Relaxed point defects in Cu2Al2Te3Se (C2)

Each is one defect in a periodic cell, named by the atoms that it adds and removes. Nearby atoms may have rearranged, and its site needn't be the most stable one. Unless it was free, the lattice is the bulk crystal's, which may come from another functional.

One Cu vacancy (Al16Cu15Se8Te24), relaxed in r2SCAN+rVV10:
63
Lattice="-5.2689 0 10.5766 -18.3455 0 10.558 13.1723 -11.8039 -26.4414" pbc="T T T"
Al 7.353 -9.009 -17.893
Te 5.27 -10.411 -17.143
Te 1.365 -10.371 -15.871
Cu 5.971 -11.766 -15.078
Te -2.537 -10.404 -14.601
Al 4.744 -9.012 -12.63
Te 2.653 -10.406 -11.85
Cu 0.678 -8.864 -11.344
Te -1.272 -10.374 -10.598
Te 5.264 -7.43 -10.57
Cu -3.262 -8.909 -9.819
Cu 3.336 -5.895 -9.818
Te -5.21 -10.506 -9.408
Te 1.372 -7.459 -9.314
Al -7.184 -9.041 -8.582
Al -0.709 -6.061 -8.559
Se -9.11 -10.414 -7.958
Se -2.598 -7.474 -7.956
Te -6.543 -7.46 -6.578
Te -0.006 -4.505 -6.568
Cu -1.964 -8.853 -6.059
Te -10.432 -7.405 -5.318
Cu -5.846 -8.851 -4.543
Cu 0.693 -5.898 -4.536
Te -1.275 -7.449 -4.029
Al -9.917 -9.018 -3.29
Al -3.345 -6.041 -3.278
Se -5.221 -7.459 -2.651
Se -11.744 -10.413 -2.626
Al -7.116 -6.056 -2.038
Al -0.558 -3.098 -2.017
Te -9.178 -7.475 -1.283
Te -2.643 -4.5 -1.273
Cu -11.137 -5.918 -0.756
Cu -4.6 -2.931 -0.759
Te -6.536 -4.468 -0.01
Cu -8.48 -2.949 0.75
Te -10.444 -4.503 1.263
Te -3.886 -1.555 1.281
Se -14.389 -4.495 2.621
Se -7.855 -1.557 2.638
Al -9.738 -6.054 3.254
Al -3.183 -3.078 3.317
Cu -13.76 -5.881 4.509
Cu -7.233 -2.945 4.53
Te -9.192 -4.449 5.276
Cu -11.137 -2.896 5.981
Cu -4.512 -0.032 6.023
Te -13.07 -4.493 6.55
Te -6.513 -1.549 6.554
Al -15.177 -3.093 7.273
Al -8.607 -0.154 7.296
Se -17.033 -4.528 7.93
Se -10.499 -1.55 7.922
Al -12.392 -0.113 8.51
Te -14.442 -1.564 9.291
Cu -16.4 0.001 9.806
Te -18.347 -1.513 10.57
Al -17.757 -3.063 12.639
Al -11.234 -0.15 12.6
Al -15.05 -0.193 13.836
Te -17.182 -1.453 14.597
Te -20.876 -1.497 15.844
